Relaxed structures from a DFT study of randomly placed interstitial O atoms in NiSi (Pnma); 12.0 per 100 lattice sites

They can include metastable forms, forms that only their symmetry keeps from distorting, and reference structures, such as a clean host or a free molecule. Many lattices were held, and may come from another functional. Learned potentials proposed many of the starting structures, and made any amorphous part.

A periodic cell (96 Ni, 23 O and 96 Si atoms), relaxed in PBEsol with the lattice free:
215
Lattice="-0.013 0.0603 -11.3857 -10.1432 -10.9452 0.0459 -10.1041 10.905 -0.0642" pbc="T T T"
Si -4.173 0.792 -11.053
Si -9.54 1.153 -11.147
Si -9.133 4.723 -11.06
Si -9.105 8.309 -11.09
Si -4.305 -2.636 -10.91
Si -14.392 -2.53 -10.913
Si -19.328 0.808 -10.916
Si -9.09 -6.532 -10.834
O -7.893 0.985 -10.758
Si -14.33 1.074 -10.799
Si -4.138 4.277 -10.79
Si -14.43 4.595 -10.826
Si -9.264 -2.711 -10.693
O -12.712 -2.375 -10.546
Ni -17.719 -0.944 -10.369
Ni -2.68 -0.884 -10.375
Ni -2.608 2.553 -10.362
Ni -12.802 2.843 -10.368
Ni -12.895 6.391 -10.422
Ni -7.547 6.605 -10.443
Ni -12.771 -5.025 -10.269
Ni -7.827 -4.529 -10.324
Ni -12.709 -0.399 -10.282
Ni -17.793 2.541 -10.233
Ni -7.689 2.954 -10.175
Ni -7.779 -1.015 -10.137
Ni -10.237 -0.624 -10.111
Ni -10.158 3.005 -10.071
Ni -9.958 6.512 -9.994
Ni -10.25 -8.275 -9.928
Ni -5.358 -4.391 -9.91
Ni -15.153 -4.296 -9.894
Ni -5.311 -0.816 -9.943
Ni -10.306 -4.937 -9.847
Ni -5.131 2.273 -9.767
Ni -10.094 10.057 -9.826
Ni -15.188 -0.776 -9.61
Ni -15.293 2.781 -9.542
O -5.232 4.646 -9.421
Si -6.663 -6.316 -9.271
O -10.453 -2.397 -9.326
Si -6.933 4.757 -9.3
Si -12.217 8.198 -9.265
Si -11.713 -6.627 -9.17
Si -11.949 -3.202 -9.195
Si -16.652 -2.639 -9.18
Si -1.551 0.813 -9.192
Si -12.155 4.606 -9.179
Si -6.834 -2.725 -9.137
Si -6.786 0.916 -9.126
O -10.5 4.743 -9.065
O -10.568 8.194 -9.065
Si -16.837 0.812 -9.035
Si -11.965 1.169 -9.005
O -10.288 1.239 -9.021
Si -8.818 -4.349 -8.197
Si -18.591 -1.018 -8.198
Si -8.354 6.556 -8.176
Si -8.298 -7.922 -8.061
O -4.73 -0.949 -8.083
Si -3.546 2.577 -8.141
Si -13.647 -4.625 -7.982
O -4.77 -4.5 -8.003
Si -3.063 -0.855 -7.968
Si -13.399 -0.799 -8.027
Si -13.565 2.827 -8.011
Si -13.187 6.426 -7.975
Si -8.597 -0.804 -7.908
Si -8.389 2.905 -7.896
O -9.801 -8.626 -7.752
Ni -14.983 -2.59 -7.571
Ni -15.032 0.916 -7.566
Ni -10.128 -6.063 -7.421
Ni -4.904 4.446 -7.372
Ni -15.218 4.455 -7.374
Ni -10.119 -10.579 -7.317
Ni -5.044 0.95 -7.318
Ni -7.656 -6.02 -7.212
Ni -9.965 4.65 -7.179
Ni -9.984 7.975 -7.194
Ni -12.546 -6.603 -7.145
Ni -12.544 -2.769 -7.122
Ni -17.491 -2.653 -7.082
Ni -10.125 -2.642 -7.129
Ni -5.133 -2.622 -7.088
Ni -2.366 1.048 -7.056
Ni -9.923 1.129 -7.09
Ni -7.371 4.84 -7.15
Ni -7.665 -2.608 -6.968
Ni -7.469 0.981 -7.001
Ni -17.637 0.371 -6.808
Ni -12.505 1.094 -6.797
Ni -12.535 4.568 -6.806
Ni -12.572 8.209 -6.715
O -17.626 2.375 -6.648
Si -10.975 -8.226 -6.492
Si -15.87 -4.485 -6.534
Si -15.955 2.677 -6.39
Si -15.898 -0.858 -6.284
Si -6.001 2.734 -6.31
Si -11.261 -4.553 -6.207
Si -11.016 -0.679 -6.21
O -7.359 -4.462 -6.119
Si -5.698 -4.515 -6.095
Si -6.21 -0.984 -6.066
Si -10.994 2.889 -6.102
Si -11.072 6.355 -6.076
Si -11 9.779 -6.118
Si -9.294 -6.475 -5.281
Si -14.514 -2.693 -5.306
Si -14.25 1.033 -5.334
O -13.017 -6.701 -5.241
Si -19.377 0.61 -5.198
Si -4.533 4.464 -5.167
Si -14.17 4.629 -5.242
O -7.781 4.789 -5.248
O -7.788 8.112 -5.215
O -2.833 0.755 -5.124
Si -4.524 0.871 -5.115
Si -9.47 -2.775 -5.021
Si -4.155 -2.682 -5.036
O -12.842 -2.3 -5.018
Si -9.432 4.67 -5.02
Si -9.456 8.08 -5.019
Si -9.438 1.119 -4.943
O -7.766 0.715 -4.835
Ni -17.727 -0.909 -4.504
Ni -12.714 -0.346 -4.528
Ni -12.686 2.883 -4.499
Ni -12.711 6.339 -4.505
Ni -10.322 -8.387 -4.36
Ni -7.903 -8.167 -4.409
Ni -7.817 -1.37 -4.425
Ni -2.573 -1.182 -4.41
Ni -12.751 -4.991 -4.31
Ni -15.269 -4.496 -4.285
Ni -15.16 2.818 -4.342
Ni -7.558 2.958 -4.321
Ni -7.902 -4.341 -4.239
Ni -2.56 2.588 -4.163
Ni -15.186 -0.91 -4.106
Ni -7.49 6.442 -4.102
Ni -10.28 -4.969 -4.016
Ni -5.066 -4.387 -3.908
Ni -5.256 -0.931 -3.873
Ni -10.287 -0.603 -3.917
Ni -5.159 2.687 -3.878
Ni -10.18 9.915 -3.879
Ni -10.178 2.927 -3.813
Ni -10.204 6.383 -3.756
O -10.61 -2.619 -3.666
Si -12.238 -3.013 -3.545
Si -7.228 -6.295 -3.386
Si -17.223 0.89 -3.395
Si -6.678 0.947 -3.444
O -15.559 1.042 -3.392
O -15.648 4.567 -3.439
Si -16.586 -2.603 -3.285
Si -1.586 0.72 -3.347
Si -11.779 1.164 -3.271
Si -11.641 -6.62 -3.161
Si -6.694 -2.791 -3.201
Si -11.82 4.628 -3.239
Si -6.484 4.588 -3.216
Si -11.792 8.108 -3.247
Si -18.558 -1.017 -2.305
Si -3.542 -1.014 -2.292
Si -13.414 -0.758 -2.323
Si -8.623 -0.941 -2.247
Si -3.513 2.602 -2.173
Si -13.566 2.817 -2.228
Si -8.446 2.869 -2.237
Si -13.607 6.399 -2.234
O -9.942 -8.357 -2.103
Si -8.234 -8.214 -2.133
Si -13.248 -4.782 -2.099
Si -8.644 -4.501 -2.131
Si -8.457 6.389 -2.125
O -14.951 -4.661 -2.02
Ni -9.984 1.096 -1.943
Ni -5.023 0.812 -1.818
Ni -10.046 4.651 -1.807
Ni -10.023 8.168 -1.832
Ni -5.057 -2.78 -1.73
Ni -14.98 -2.282 -1.693
Ni -10.136 -10.457 -1.614
Ni -10.053 -6.205 -1.556
Ni -15.066 0.98 -1.512
Ni -4.95 4.255 -1.512
Ni -15.162 4.427 -1.539
Ni -12.495 -2.721 -1.379
Ni -10.053 -2.723 -1.407
Ni -7.494 0.888 -1.403
Ni -2.486 0.761 -1.156
Ni -7.535 -6.334 -1.071
Ni -17.503 -2.701 -1.112
Ni -17.631 0.81 -1.06
Ni -12.584 1.063 -1.064
Ni -12.533 -6.644 -0.97
Ni -7.612 -2.705 -1.001
Ni -2.549 -2.732 -0.998
Ni -12.671 4.645 -1.043
Ni -7.38 4.585 -1.024
Si -11.095 -0.737 -0.831
Si -6.089 -0.965 -0.66
Si -11.137 2.884 -0.72
Si -11.06 -8.445 -0.631
Si -11.18 -4.585 -0.551
Si -16.038 -4.473 -0.621
Si -6.107 -4.536 -0.611
Si -11.099 6.407 -0.609
Si -11.074 9.827 -0.551
Si -6.018 2.593 -0.521
Si -16.016 -0.795 -0.44
Si -16.153 2.681 -0.438
